Relaxed crystal structures

V2O5 (C2/m), relaxed in HSE06:
{"group": "C2/m", "cell": {"a": 11.504, "b": 3.583, "c": 9.743, "beta": 89.69}, "sites": [["V", "4i", 0.9343, 0, 0.1728], ["V", "4i", 0.2242, 0, 0.1761], ["O", "4i", 0.3946, 0, 0.1393], ["O", "4i", 0.08, 0, 0.1074], ["O", "4i", 0.7608, 0, 0.1345], ["O", "4i", 0.9476, 0, 0.3298], ["O", "4i", 0.2094, 0, 0.333]]}

V2O5 (P4122), relaxed in HSE06:
{"group": "P4_122", "cell": {"a": 5.253, "c": 17.841}, "sites": [["V", "4a", 0, 0.3991, 0], ["V", "4c", 0.4886, 0.4886, 0.375], ["O", "4a", 0, 0.105, 0], ["O", "8d", 0.2039, 0.4915, 0.0801], ["O", "8d", 0.2755, 0.4861, 0.9381]]}

V2O5 (P4), relaxed in r2SCAN:
{"group": "P4", "cell": {"a": 6.423, "c": 4.34}, "sites": [["V", "2c", 0, 0.5, 0], ["V", "1a", 0, 0, 0.3162], ["V", "1b", 0.5, 0.5, 0.8712], ["O", "1a", 0, 0, 0.6806], ["O", "1b", 0.5, 0.5, 0.2347], ["O", "4d", 0.0253, 0.2832, 0.2235], ["O", "4d", 0.2164, 0.5251, 0.7743]]}
